Relaxed structures: I4/mmm VNi3(101) on P63/mmc RhTe(10-11)

8 cells of VNi3(101) on 4 of RhTe(10-11), with [10-1] along [1-210]; the film is strained by +1.2% and −4.3% in the plane and +2.3% along its normal. The learned potential PET-MAD placed the film on the substrate, for up to three pairs of terminations. DFT then relaxed up to 6 Å on each side of the interface, with the rest of the substrate held and the rest of the film rigid, and the same atoms of each slab alone.

The interface (96 Ni, 32 Rh, 32 Te and 32 V atoms), relaxed in r2SCAN+rVV10:
192
Lattice="-8.0115 0 0 0 -13.3339 0 0 0 38.4" pbc="T T F"
Te -6.013 -11.173 7.497
Te -2.007 -11.173 7.497
Te -4.01 -4.506 7.497
Te -0.004 -4.506 7.497
Te -6.012 -7.724 7.935
Te -2.006 -7.724 7.935
Te -4.009 -1.057 7.935
Te -0.003 -1.057 7.935
Rh -4.006 -9.421 8.017
Rh 0 -9.421 8.017
Rh -6.008 -2.754 8.017
Rh -2.003 -2.754 8.017
Rh -4.012 -11.998 9.209
Rh -0.006 -11.998 9.209
Rh -6.015 -5.331 9.209
Rh -2.009 -5.331 9.209
Te -4.006 -9.671 10.546
Te 0 -9.671 10.546
Te -6.009 -3.004 10.546
Te -2.003 -3.004 10.546
Rh -6.01 -7.876 10.652
Rh -2.004 -7.876 10.652
Rh -4.007 -1.209 10.652
Rh -0.001 -1.209 10.652
Te -6.013 -12.675 10.902
Te -2.007 -12.675 10.902
Te -4.01 -6.008 10.902
Te -0.004 -6.008 10.902
Rh -6.009 -10.277 12.202
Rh -2.003 -10.277 12.202
Rh -4.006 -3.61 12.202
Rh 0 -3.61 12.202
Te -2.015 -7.892 13.348
Te -5.985 -7.864 13.354
Te -8.002 -1.101 13.378
Te -4.057 -1.119 13.446
Rh -6.04 -12.673 13.494
Rh -4.027 -6.119 13.514
Rh -8.005 -6.142 13.579
Te -6.027 -4.328 13.844
Te -1.995 -4.323 13.824
Rh -1.968 -12.76 13.916
Te -3.949 -10.941 13.96
Te -0.025 -10.838 14.133
Rh -4.004 -8.501 15.037
Rh -6.117 -1.328 15.302
Rh -2.096 -2.691 15.785
Te -0.192 -6.57 16.155
Rh -0.038 -9.268 16.408
Te -3.915 -6.233 16.392
Te -4.566 -2.996 16.419
Te -1.635 -0.254 16.512
Te -5.573 -12.653 16.787
Te -7.749 -3.155 16.811
Te -5.525 -9.174 17.055
Te -2.232 -10.263 17.323
Rh -5.923 -5.125 17.535
Rh -1.856 -4.823 17.466
Rh -2.13 -7.635 17.569
Rh -7.264 -0.821 18.216
Rh -3.332 -12.614 18.273
Rh -7.232 -11.014 18.299
Rh -7.192 -7.47 18.354
Rh -3.124 -2.379 18.382
V -4.679 -7.404 19.046
V -0.871 -12.526 19.171
V -4.868 -10.814 19.192
V -0.794 -9.144 19.228
V -0.882 -5.901 19.206
V -4.753 -4.141 19.2
V -0.805 -2.595 19.231
V -4.917 -0.864 19.204
Ni -2.442 -10.823 19.968
Ni -6.396 -9.157 20.009
Ni -6.415 -5.798 20.026
Ni -2.443 -4.214 20.032
Ni -6.415 -2.567 19.98
Ni -6.388 -12.53 20.056
Ni -2.43 -7.497 20.059
Ni -2.363 -0.823 20.093
Ni -4.058 -9.166 20.742
Ni -4.039 -12.523 20.787
Ni -0.003 -10.852 20.775
Ni -7.997 -7.505 20.84
Ni -4.062 -5.839 20.764
Ni -0.045 -4.184 20.777
Ni -4.01 -2.471 20.822
Ni -0.011 -0.845 20.75
Ni -1.619 -12.474 21.599
Ni -5.635 -10.833 21.595
Ni -1.65 -9.189 21.59
Ni -5.629 -7.502 21.584
Ni -1.653 -5.846 21.608
Ni -5.652 -4.159 21.593
Ni -1.621 -2.518 21.617
Ni -5.643 -0.862 21.622
V -7.239 -12.511 22.398
V -3.243 -10.83 22.361
V -7.251 -9.174 22.381
V -3.248 -7.516 22.394
V -7.237 -5.838 22.397
V -3.249 -4.178 22.388
V -7.25 -2.507 22.387
V -3.232 -0.825 22.412
Ni -4.837 -12.501 23.185
Ni -0.821 -10.829 23.182
Ni -4.836 -9.174 23.174
Ni -0.836 -7.51 23.184
Ni -4.838 -5.833 23.179
Ni -0.832 -4.18 23.186
Ni -4.83 -2.511 23.189
Ni -0.829 -0.831 23.174
Ni -2.45 -12.491 23.976
Ni -6.461 -10.836 23.975
Ni -2.459 -9.177 23.982
Ni -6.46 -7.507 23.966
Ni -2.456 -5.842 23.984
Ni -6.46 -4.17 23.981
Ni -2.453 -2.508 23.98
Ni -6.46 -0.843 23.981
Ni -0.067 -12.505 24.793
Ni -4.072 -10.838 24.793
Ni -0.067 -9.171 24.793
Ni -4.072 -7.505 24.793
Ni -0.067 -5.838 24.793
Ni -4.072 -4.171 24.793
Ni -0.067 -2.504 24.793
Ni -4.072 -0.838 24.793
V -5.677 -12.505 25.588
V -1.671 -10.839 25.588
V -5.677 -9.172 25.588
V -1.671 -7.505 25.588
V -5.677 -5.838 25.588
V -1.671 -4.172 25.588
V -5.677 -2.505 25.588
V -1.671 -0.838 25.588
Ni -3.274 -12.506 26.356
Ni -7.279 -10.839 26.356
Ni -3.274 -9.172 26.356
Ni -7.279 -7.505 26.356
Ni -3.274 -5.838 26.356
Ni -7.279 -4.172 26.356
Ni -3.274 -2.505 26.356
Ni -7.279 -0.838 26.356
Ni -0.892 -12.505 27.163
Ni -4.898 -10.838 27.163
Ni -0.892 -9.171 27.163
Ni -4.898 -7.504 27.163
Ni -0.892 -5.838 27.163
Ni -4.898 -4.171 27.163
Ni -0.892 -2.504 27.163
Ni -4.898 -0.837 27.163
Ni -6.52 -12.505 27.931
Ni -2.515 -10.838 27.931
Ni -6.52 -9.171 27.931
Ni -2.515 -7.505 27.931
Ni -6.52 -5.838 27.931
Ni -2.515 -4.171 27.931
Ni -6.52 -2.505 27.931
Ni -2.515 -0.838 27.931
V -4.1 -12.506 28.814
V -0.094 -10.839 28.814
V -4.1 -9.172 28.814
V -0.094 -7.505 28.814
V -4.1 -5.838 28.814
V -0.094 -4.172 28.814
V -4.1 -2.505 28.814
V -0.094 -0.838 28.814
Ni -1.729 -12.506 29.502
Ni -5.735 -10.839 29.502
Ni -1.729 -9.172 29.502
Ni -5.735 -7.506 29.502
Ni -1.729 -5.839 29.502
Ni -5.735 -4.172 29.502
Ni -1.729 -2.505 29.502
Ni -5.735 -0.839 29.502
Ni -7.338 -12.505 30.346
Ni -3.332 -10.838 30.346
Ni -7.338 -9.171 30.346
Ni -3.332 -7.505 30.346
Ni -7.338 -5.838 30.346
Ni -3.332 -4.171 30.346
Ni -7.338 -2.504 30.346
Ni -3.332 -0.838 30.346
Ni -4.955 -12.505 30.971
Ni -0.95 -10.838 30.971
Ni -4.955 -9.171 30.971
Ni -0.95 -7.505 30.971
Ni -4.955 -5.838 30.971
Ni -0.95 -4.171 30.971
Ni -4.955 -2.504 30.971
Ni -0.95 -0.838 30.971

The strained slab of I4/mmm VNi3(101) alone (96 Ni and 32 V atoms), relaxed in r2SCAN+rVV10:
128
Lattice="-8.0115 0 0 0 -13.3339 0 0 0 25.6" pbc="T T F"
V -0.853 -12.478 6.992
V -4.859 -10.812 6.992
V -0.853 -9.145 6.992
V -4.859 -7.478 6.992
V -0.853 -5.811 6.992
V -4.859 -4.144 6.992
V -0.853 -2.478 6.992
V -4.859 -0.811 6.992
Ni -6.39 -12.478 7.563
Ni -2.384 -10.812 7.563
Ni -6.39 -9.145 7.563
Ni -2.384 -7.478 7.563
Ni -6.39 -5.811 7.563
Ni -2.384 -4.145 7.563
Ni -6.39 -2.478 7.563
Ni -2.384 -0.811 7.563
Ni -3.996 -12.478 8.383
Ni -8.002 -10.812 8.383
Ni -3.996 -9.145 8.383
Ni -8.002 -7.478 8.383
Ni -3.996 -5.811 8.383
Ni -8.002 -4.144 8.383
Ni -3.996 -2.478 8.383
Ni -8.002 -0.811 8.383
Ni -1.642 -12.478 9.203
Ni -5.647 -10.812 9.203
Ni -1.642 -9.145 9.203
Ni -5.647 -7.478 9.203
Ni -1.642 -5.811 9.203
Ni -5.647 -4.144 9.203
Ni -1.642 -2.478 9.203
Ni -5.647 -0.811 9.203
V -7.256 -12.478 10.034
V -3.25 -10.812 10.034
V -7.256 -9.145 10.034
V -3.25 -7.478 10.034
V -7.256 -5.811 10.034
V -3.25 -4.144 10.034
V -7.256 -2.478 10.034
V -3.25 -0.811 10.034
Ni -4.857 -12.478 10.803
Ni -0.851 -10.812 10.803
Ni -4.857 -9.145 10.803
Ni -0.851 -7.478 10.803
Ni -4.857 -5.811 10.803
Ni -0.851 -4.144 10.803
Ni -4.857 -2.478 10.803
Ni -0.851 -0.811 10.803
Ni -2.476 -12.478 11.594
Ni -6.481 -10.812 11.594
Ni -2.476 -9.145 11.594
Ni -6.481 -7.478 11.594
Ni -2.476 -5.811 11.594
Ni -6.481 -4.145 11.594
Ni -2.476 -2.478 11.594
Ni -6.481 -0.811 11.594
Ni -0.086 -12.478 12.417
Ni -4.092 -10.811 12.417
Ni -0.086 -9.145 12.417
Ni -4.092 -7.478 12.417
Ni -0.086 -5.811 12.417
Ni -4.092 -4.144 12.417
Ni -0.086 -2.478 12.417
Ni -4.092 -0.811 12.417
V -5.696 -12.479 13.212
V -1.69 -10.812 13.212
V -5.696 -9.145 13.212
V -1.69 -7.478 13.212
V -5.696 -5.812 13.212
V -1.69 -4.145 13.212
V -5.696 -2.478 13.212
V -1.69 -0.811 13.212
Ni -3.293 -12.479 13.98
Ni -7.299 -10.812 13.98
Ni -3.293 -9.145 13.98
Ni -7.299 -7.479 13.98
Ni -3.293 -5.812 13.98
Ni -7.299 -4.145 13.98
Ni -3.293 -2.478 13.98
Ni -7.299 -0.812 13.98
Ni -0.912 -12.478 14.786
Ni -4.918 -10.811 14.786
Ni -0.912 -9.144 14.786
Ni -4.918 -7.478 14.786
Ni -0.912 -5.811 14.786
Ni -4.918 -4.144 14.786
Ni -0.912 -2.477 14.786
Ni -4.918 -0.811 14.786
Ni -6.54 -12.478 15.554
Ni -2.534 -10.812 15.554
Ni -6.54 -9.145 15.554
Ni -2.534 -7.478 15.554
Ni -6.54 -5.811 15.554
Ni -2.534 -4.144 15.554
Ni -6.54 -2.478 15.554
Ni -2.534 -0.811 15.554
V -4.119 -12.479 16.438
V -0.114 -10.812 16.438
V -4.119 -9.145 16.438
V -0.114 -7.479 16.438
V -4.119 -5.812 16.438
V -0.114 -4.145 16.438
V -4.119 -2.478 16.438
V -0.114 -0.812 16.438
Ni -1.749 -12.479 17.125
Ni -5.754 -10.812 17.125
Ni -1.749 -9.146 17.125
Ni -5.754 -7.479 17.125
Ni -1.749 -5.812 17.125
Ni -5.754 -4.145 17.125
Ni -1.749 -2.479 17.125
Ni -5.754 -0.812 17.125
Ni -7.357 -12.478 17.97
Ni -3.351 -10.811 17.97
Ni -7.357 -9.145 17.97
Ni -3.351 -7.478 17.97
Ni -7.357 -5.811 17.97
Ni -3.351 -4.144 17.97
Ni -7.357 -2.478 17.97
Ni -3.351 -0.811 17.97
Ni -4.975 -12.478 18.595
Ni -0.969 -10.811 18.595
Ni -4.975 -9.145 18.595
Ni -0.969 -7.478 18.595
Ni -4.975 -5.811 18.595
Ni -0.969 -4.144 18.595
Ni -4.975 -2.478 18.595
Ni -0.969 -0.811 18.595

The interface (96 Ni, 32 Rh, 32 Te and 32 V atoms), relaxed in r2SCAN+rVV10:
192
Lattice="-8.0115 0 0 0 -13.3339 0 0 0 38.4" pbc="T T F"
Te -6.013 -11.173 7.522
Te -2.007 -11.173 7.522
Te -4.01 -4.506 7.522
Te -0.004 -4.506 7.522
Rh -4.006 -9.421 8.041
Rh 0 -9.421 8.041
Te -6.012 -7.724 7.959
Te -2.006 -7.724 7.959
Rh -6.008 -2.754 8.041
Rh -2.003 -2.754 8.041
Te -4.009 -1.057 7.959
Te -0.003 -1.057 7.959
Rh -4.012 -11.998 9.233
Rh -0.006 -11.998 9.233
Rh -6.015 -5.331 9.233
Rh -2.009 -5.331 9.233
Te -4.006 -9.671 10.57
Te 0 -9.671 10.57
Te -6.009 -3.004 10.57
Te -2.003 -3.004 10.57
Rh -6.01 -7.876 10.677
Rh -2.004 -7.876 10.677
Rh -4.007 -1.209 10.677
Rh -0.001 -1.209 10.677
Te -6.013 -12.675 10.926
Te -2.007 -12.675 10.926
Te -4.01 -6.008 10.926
Te -0.004 -6.008 10.926
Rh -6.009 -10.277 12.226
Rh -2.003 -10.277 12.226
Rh -4.006 -3.61 12.226
Rh 0 -3.61 12.226
Te -5.888 -7.756 13.323
Te -1.971 -7.775 13.425
Te -4.002 -1.207 13.437
Rh -2.025 -12.875 13.498
Rh -6.074 -12.819 13.645
Te -0.034 -1.296 13.561
Rh -7.879 -6.014 13.756
Te -0.109 -11.118 13.915
Te -3.998 -10.972 13.932
Rh -3.955 -5.953 13.865
Te -1.974 -4.212 13.936
Te -5.98 -4.144 13.981
Rh -7.863 -8.722 14.649
Rh -3.978 -8.46 15.136
Rh -2.026 -1.931 15.312
Rh -6.571 -2.288 15.755
Te -6.532 -12.943 16.264
Te -6.066 -9.505 16.44
Te -7.391 -6.173 16.372
Te -3.656 -6.154 16.601
Te -2.676 -12.812 17.035
Te -4.04 -2.645 16.956
Te -0.533 -3.297 17.121
Te -2.482 -9.388 17.175
Rh -0.205 -8.339 17.402
Rh -0.532 -11.21 17.541
Rh -0.506 -0.765 17.519
Rh -5.444 -7.495 17.936
Rh -1.406 -5.93 17.991
Rh -5.417 -4.602 17.965
Rh -5.414 -11.372 18.118
Rh -5.412 -0.912 18.212
Ni -2.916 -11.124 18.983
Ni -3.041 -7.767 19.005
Ni -3.033 -4.216 18.999
Ni -2.889 -1.135 18.961
Ni -6.988 -9.517 19.139
Ni -7.13 -6.053 19.143
Ni -7.084 -2.741 19.057
Ni -7.197 -12.746 19.225
V -4.623 -9.442 19.698
V -0.631 -7.766 19.737
V -4.61 -6.012 19.79
V -0.672 -4.395 19.805
V -4.688 -2.747 19.808
V -4.583 -12.774 19.895
V -0.621 -11.053 19.878
V -0.644 -1.099 19.89
Ni -2.221 -9.402 20.609
Ni -6.206 -7.743 20.597
Ni -2.24 -6.068 20.564
Ni -6.24 -4.401 20.624
Ni -2.2 -12.758 20.653
Ni -6.197 -11.107 20.705
Ni -2.212 -2.73 20.662
Ni -6.231 -1.088 20.701
Ni -3.801 -11.046 21.414
Ni -7.836 -9.398 21.439
Ni -3.832 -7.753 21.391
Ni -7.864 -6.091 21.429
Ni -3.822 -4.4 21.423
Ni -3.808 -1.111 21.438
Ni -7.85 -12.749 21.507
Ni -7.847 -2.752 21.457
Ni -5.427 -12.755 22.247
Ni -5.441 -9.397 22.197
Ni -1.472 -7.737 22.216
Ni -5.455 -6.08 22.192
Ni -1.456 -4.426 22.223
Ni -5.452 -2.761 22.228
Ni -1.462 -11.059 22.256
Ni -1.456 -1.09 22.28
V -3.046 -12.741 23.03
V -7.05 -11.066 23.039
V -3.05 -9.394 23.029
V -7.048 -7.736 23.02
V -3.058 -6.088 22.999
V -7.056 -4.43 23.028
V -3.047 -2.761 23.049
V -7.056 -1.09 23.052
Ni -0.644 -12.74 23.832
Ni -4.643 -11.07 23.803
Ni -0.638 -9.399 23.811
Ni -4.648 -7.739 23.798
Ni -0.643 -6.085 23.81
Ni -4.647 -4.426 23.808
Ni -0.639 -2.762 23.823
Ni -4.644 -1.087 23.814
Ni -6.269 -12.747 24.625
Ni -2.263 -11.08 24.625
Ni -6.269 -9.414 24.625
Ni -2.263 -7.747 24.625
Ni -6.269 -6.08 24.625
Ni -2.263 -4.413 24.625
Ni -6.269 -2.747 24.625
Ni -2.263 -1.08 24.625
Ni -3.888 -12.747 25.429
Ni -7.894 -11.08 25.429
Ni -3.888 -9.414 25.429
Ni -7.894 -7.747 25.429
Ni -3.888 -6.08 25.429
Ni -7.894 -4.413 25.429
Ni -3.888 -2.747 25.429
Ni -7.894 -1.08 25.429
V -1.483 -12.748 26.212
V -5.489 -11.081 26.212
V -1.483 -9.414 26.212
V -5.489 -7.747 26.212
V -1.483 -6.081 26.212
V -5.489 -4.414 26.212
V -1.483 -2.747 26.212
V -5.489 -1.08 26.212
Ni -7.093 -12.748 27.002
Ni -3.087 -11.081 27.002
Ni -7.093 -9.414 27.002
Ni -3.087 -7.747 27.002
Ni -7.093 -6.081 27.002
Ni -3.087 -4.414 27.002
Ni -7.093 -2.747 27.002
Ni -3.087 -1.08 27.002
Ni -4.702 -12.748 27.786
Ni -0.696 -11.081 27.786
Ni -4.702 -9.414 27.786
Ni -0.696 -7.747 27.786
Ni -4.702 -6.081 27.786
Ni -0.696 -4.414 27.786
Ni -4.702 -2.747 27.786
Ni -0.696 -1.08 27.786
Ni -2.312 -12.748 28.567
Ni -6.318 -11.081 28.567
Ni -2.312 -9.414 28.567
Ni -6.318 -7.747 28.567
Ni -2.312 -6.081 28.567
Ni -6.318 -4.414 28.567
Ni -2.312 -2.747 28.567
Ni -6.318 -1.08 28.567
V -7.924 -12.747 29.453
V -3.919 -11.081 29.453
V -7.924 -9.414 29.453
V -3.919 -7.747 29.453
V -7.924 -6.08 29.453
V -3.919 -4.413 29.453
V -7.924 -2.747 29.453
V -3.919 -1.08 29.453
Ni -5.494 -12.749 30.114
Ni -1.489 -11.082 30.114
Ni -5.494 -9.415 30.114
Ni -1.489 -7.748 30.114
Ni -5.494 -6.082 30.114
Ni -1.489 -4.415 30.114
Ni -5.494 -2.748 30.114
Ni -1.489 -1.081 30.114
Ni -3.118 -12.748 30.908
Ni -7.124 -11.081 30.908
Ni -3.118 -9.414 30.908
Ni -7.124 -7.747 30.908
Ni -3.118 -6.081 30.908
Ni -7.124 -4.414 30.908
Ni -3.118 -2.747 30.908
Ni -7.124 -1.08 30.908

The strained slab of I4/mmm VNi3(101) alone (96 Ni and 32 V atoms), relaxed in r2SCAN+rVV10:
128
Lattice="-8.0115 0 0 0 -13.3339 0 0 0 25.6" pbc="T T F"
Ni -7.077 -12.762 6.887
Ni -3.071 -11.096 6.887
Ni -7.076 -9.43 6.887
Ni -3.071 -7.762 6.887
Ni -7.077 -6.095 6.887
Ni -3.071 -4.429 6.887
Ni -7.077 -2.763 6.887
Ni -3.071 -1.095 6.887
V -4.64 -9.43 7.65
V -0.635 -7.763 7.65
V -4.641 -6.096 7.65
V -4.641 -2.763 7.65
V -0.635 -1.095 7.65
V -4.641 -12.762 7.65
V -0.635 -11.096 7.65
V -0.635 -4.429 7.65
Ni -2.199 -12.763 8.368
Ni -6.205 -11.096 8.369
Ni -2.199 -9.429 8.367
Ni -6.205 -7.763 8.367
Ni -2.199 -6.096 8.368
Ni -6.205 -4.429 8.368
Ni -2.199 -2.762 8.367
Ni -6.205 -1.096 8.367
Ni -7.846 -12.763 9.194
Ni -3.84 -11.096 9.194
Ni -7.846 -9.429 9.194
Ni -3.84 -7.763 9.194
Ni -7.846 -6.096 9.194
Ni -3.84 -4.429 9.194
Ni -7.846 -2.762 9.194
Ni -3.84 -1.096 9.194
Ni -5.459 -12.763 10.004
Ni -1.453 -11.096 10.004
Ni -5.459 -9.429 10.004
Ni -1.454 -7.763 10.004
Ni -5.459 -6.096 10.004
Ni -1.453 -4.429 10.004
Ni -5.459 -2.762 10.004
Ni -1.454 -1.096 10.004
V -3.045 -12.763 10.81
V -7.051 -11.096 10.81
V -3.045 -9.429 10.81
V -7.051 -7.762 10.81
V -3.045 -6.096 10.81
V -7.051 -4.429 10.81
V -3.045 -2.762 10.81
V -7.051 -1.096 10.81
Ni -0.638 -12.763 11.587
Ni -4.644 -11.096 11.587
Ni -0.638 -9.429 11.587
Ni -4.644 -7.762 11.587
Ni -0.638 -6.096 11.587
Ni -4.644 -4.429 11.587
Ni -0.638 -2.762 11.587
Ni -4.644 -1.095 11.587
Ni -6.269 -12.763 12.4
Ni -2.263 -11.096 12.4
Ni -6.269 -9.429 12.4
Ni -2.263 -7.762 12.4
Ni -6.269 -6.096 12.4
Ni -2.263 -4.429 12.4
Ni -6.269 -2.762 12.4
Ni -2.263 -1.095 12.4
Ni -3.888 -12.762 13.204
Ni -7.894 -11.096 13.204
Ni -3.888 -9.429 13.204
Ni -7.894 -7.762 13.204
Ni -3.888 -6.096 13.204
Ni -7.894 -4.429 13.204
Ni -3.888 -2.762 13.204
Ni -7.894 -1.095 13.204
V -1.483 -12.763 13.987
V -5.489 -11.096 13.987
V -1.483 -9.43 13.987
V -5.489 -7.763 13.987
V -1.483 -6.096 13.987
V -5.489 -4.429 13.987
V -1.483 -2.763 13.987
V -5.489 -1.096 13.987
Ni -7.093 -12.763 14.777
Ni -3.087 -11.096 14.777
Ni -7.093 -9.43 14.777
Ni -3.087 -7.763 14.777
Ni -7.093 -6.096 14.777
Ni -3.087 -4.429 14.777
Ni -7.093 -2.763 14.777
Ni -3.087 -1.096 14.777
Ni -4.703 -12.763 15.561
Ni -0.697 -11.096 15.561
Ni -4.703 -9.43 15.561
Ni -0.697 -7.763 15.561
Ni -4.703 -6.096 15.561
Ni -0.697 -4.429 15.561
Ni -4.703 -2.763 15.561
Ni -0.697 -1.096 15.561
Ni -2.313 -12.763 16.342
Ni -6.318 -11.096 16.342
Ni -2.313 -9.43 16.342
Ni -6.318 -7.763 16.342
Ni -2.313 -6.096 16.342
Ni -6.318 -4.429 16.342
Ni -2.313 -2.763 16.342
Ni -6.318 -1.096 16.342
V -7.925 -12.763 17.228
V -3.919 -11.096 17.228
V -7.925 -9.429 17.228
V -3.919 -7.763 17.228
V -7.925 -6.096 17.228
V -3.919 -4.429 17.228
V -7.925 -2.762 17.228
V -3.919 -1.096 17.228
Ni -5.495 -12.764 17.889
Ni -1.489 -11.097 17.889
Ni -5.495 -9.431 17.889
Ni -1.489 -7.764 17.889
Ni -5.495 -6.097 17.889
Ni -1.489 -4.43 17.889
Ni -5.495 -2.764 17.889
Ni -1.489 -1.097 17.889
Ni -3.118 -12.763 18.683
Ni -7.124 -11.096 18.683
Ni -3.118 -9.43 18.683
Ni -7.124 -7.763 18.683
Ni -3.118 -6.096 18.683
Ni -7.124 -4.429 18.683
Ni -3.118 -2.763 18.683
Ni -7.124 -1.096 18.683

The interface (96 Ni, 32 Rh, 32 Te and 32 V atoms), relaxed in r2SCAN+rVV10:
192
Lattice="-8.0115 0 0 0 -13.3339 0 0 0 38.4" pbc="T T F"
Te -6.013 -11.173 7.587
Te -2.007 -11.173 7.587
Te -4.01 -4.506 7.587
Te -0.004 -4.506 7.587
Te -6.012 -7.724 8.025
Te -2.006 -7.724 8.025
Te -4.009 -1.057 8.025
Te -0.003 -1.057 8.025
Rh -4.006 -9.421 8.107
Rh 0 -9.421 8.107
Rh -6.008 -2.754 8.107
Rh -2.003 -2.754 8.107
Rh -4.012 -11.998 9.299
Rh -0.006 -11.998 9.299
Rh -6.015 -5.331 9.299
Rh -2.009 -5.331 9.299
Te -4.006 -9.671 10.636
Te 0 -9.671 10.636
Te -6.009 -3.004 10.636
Te -2.003 -3.004 10.636
Rh -6.01 -7.876 10.742
Rh -2.004 -7.876 10.742
Rh -4.007 -1.209 10.742
Rh -0.001 -1.209 10.742
Te -6.013 -12.675 10.992
Te -2.007 -12.675 10.992
Te -4.01 -6.008 10.992
Te -0.004 -6.008 10.992
Rh -6.009 -10.277 12.292
Rh -2.003 -10.277 12.292
Rh -4.006 -3.61 12.292
Rh 0 -3.61 12.292
Te -6.081 -7.87 13.534
Te -7.91 -1.178 13.482
Te -3.897 -1.202 13.464
Te -2.056 -7.928 13.64
Rh -0.085 -6.145 13.65
Rh -5.91 -12.754 13.665
Rh -1.883 -12.767 13.749
Rh -4.067 -6.109 13.762
Te -2.034 -4.27 13.899
Te -7.93 -10.979 13.97
Te -3.967 -10.903 13.96
Te -6.098 -4.279 14.047
Rh -1.786 -1.957 15.231
Rh -5.816 -1.73 15.274
Rh -4.185 -8.668 15.39
Rh -0.363 -8.115 15.752
Te -4.506 -6.3 16.43
Te -1.588 -13.002 16.503
Te -5.447 -12.574 16.511
Te -0.766 -5.68 16.511
Rh -7.763 -10.98 16.563
Te -3.903 -2.982 16.561
Rh -6.286 -4.368 16.774
Te -2.099 -9.739 16.86
Te -7.815 -2.36 16.983
Te -6.221 -9.049 17.197
Rh -7.384 -13.292 18.021
Rh -3.275 -11.707 17.997
Rh -7.024 -6.654 18.031
Rh -2.972 -4.979 17.991
Rh -3.102 -7.875 18.074
Rh -3.02 -1.32 18.134
Ni -4.926 -13.263 19.026
Ni -0.742 -11.397 18.964
Ni -4.664 -9.823 18.971
Ni -0.706 -8.245 18.981
Ni -0.671 -4.793 18.996
Ni -4.723 -3.184 18.957
Ni -4.791 -6.421 19.105
Ni -0.788 -1.651 19.127
Ni -6.42 -11.464 19.75
Ni -2.399 -9.845 19.741
Ni -6.399 -4.763 19.73
Ni -6.364 -8.283 19.812
Ni -2.382 -3.24 19.811
Ni -6.442 -1.587 19.823
Ni -2.314 -13.128 19.913
Ni -2.305 -6.479 19.904
V -7.955 -13.155 20.511
V -4 -11.549 20.513
V -7.992 -9.861 20.549
V -3.961 -8.162 20.521
V -7.923 -6.529 20.467
V -3.965 -1.512 20.516
V -3.965 -4.832 20.554
V -7.964 -3.214 20.604
Ni -5.56 -13.187 21.376
Ni -1.539 -11.48 21.396
Ni -5.528 -9.874 21.37
Ni -1.532 -8.191 21.375
Ni -5.556 -6.514 21.385
Ni -1.52 -4.852 21.411
Ni -5.531 -3.182 21.364
Ni -1.554 -1.518 21.415
Ni -3.155 -13.175 22.196
Ni -7.155 -11.517 22.173
Ni -3.159 -9.849 22.155
Ni -7.145 -8.188 22.168
Ni -3.15 -6.519 22.199
Ni -7.144 -4.865 22.177
Ni -3.15 -3.179 22.192
Ni -7.163 -1.506 22.19
Ni -0.779 -13.171 22.985
Ni -4.782 -11.522 22.986
Ni -0.764 -9.841 22.982
Ni -4.78 -8.188 22.979
Ni -0.767 -6.528 22.978
Ni -4.78 -4.849 22.988
Ni -0.761 -3.184 22.991
Ni -4.786 -1.513 22.985
V -6.375 -3.182 23.749
V -6.379 -13.182 23.763
V -2.373 -11.508 23.76
V -6.375 -9.851 23.753
V -2.371 -8.189 23.751
V -6.376 -6.522 23.763
V -2.369 -4.851 23.761
V -2.375 -1.512 23.767
Ni -3.966 -13.183 24.566
Ni -7.972 -11.516 24.566
Ni -3.966 -9.85 24.566
Ni -7.972 -8.183 24.566
Ni -3.966 -6.516 24.566
Ni -7.972 -4.849 24.566
Ni -3.966 -3.183 24.566
Ni -7.972 -1.516 24.566
Ni -1.587 -13.182 25.374
Ni -5.593 -11.516 25.374
Ni -1.587 -9.849 25.374
Ni -5.593 -8.182 25.374
Ni -1.587 -6.516 25.374
Ni -5.593 -4.849 25.374
Ni -1.587 -3.182 25.374
Ni -5.593 -1.515 25.374
Ni -7.215 -13.183 26.161
Ni -3.209 -11.516 26.161
Ni -7.215 -9.85 26.161
Ni -3.209 -8.183 26.161
Ni -7.215 -6.516 26.161
Ni -3.209 -4.849 26.161
Ni -7.215 -3.183 26.161
Ni -3.209 -1.516 26.161
V -4.814 -13.183 26.936
V -0.808 -11.516 26.936
V -4.814 -9.849 26.936
V -0.808 -8.183 26.936
V -4.814 -6.516 26.936
V -0.808 -4.849 26.936
V -4.814 -3.182 26.936
V -0.808 -1.516 26.936
Ni -2.406 -13.183 27.745
Ni -6.412 -11.517 27.745
Ni -2.406 -9.85 27.745
Ni -6.412 -8.183 27.745
Ni -2.406 -6.516 27.745
Ni -6.412 -4.85 27.745
Ni -2.406 -3.183 27.745
Ni -6.412 -1.516 27.745
Ni -0.008 -13.182 28.549
Ni -4.014 -11.515 28.549
Ni -0.008 -9.849 28.549
Ni -4.014 -8.182 28.549
Ni -0.008 -6.515 28.549
Ni -4.014 -4.848 28.549
Ni -0.008 -3.182 28.549
Ni -4.014 -1.515 28.549
Ni -5.651 -13.183 29.366
Ni -1.645 -11.516 29.366
Ni -5.651 -9.85 29.366
Ni -1.645 -8.183 29.366
Ni -5.651 -6.516 29.366
Ni -1.645 -4.849 29.366
Ni -5.651 -3.183 29.366
Ni -1.645 -1.516 29.366
V -3.231 -13.183 30.111
V -7.236 -11.516 30.111
V -3.231 -9.85 30.111
V -7.236 -8.183 30.111
V -3.231 -6.516 30.111
V -7.236 -4.849 30.111
V -3.231 -3.183 30.111
V -7.236 -1.516 30.111
Ni -0.767 -13.184 30.851
Ni -4.773 -11.518 30.851
Ni -0.767 -9.851 30.851
Ni -4.773 -8.184 30.851
Ni -0.767 -6.517 30.851
Ni -4.773 -4.851 30.851
Ni -0.767 -3.184 30.851
Ni -4.773 -1.517 30.851
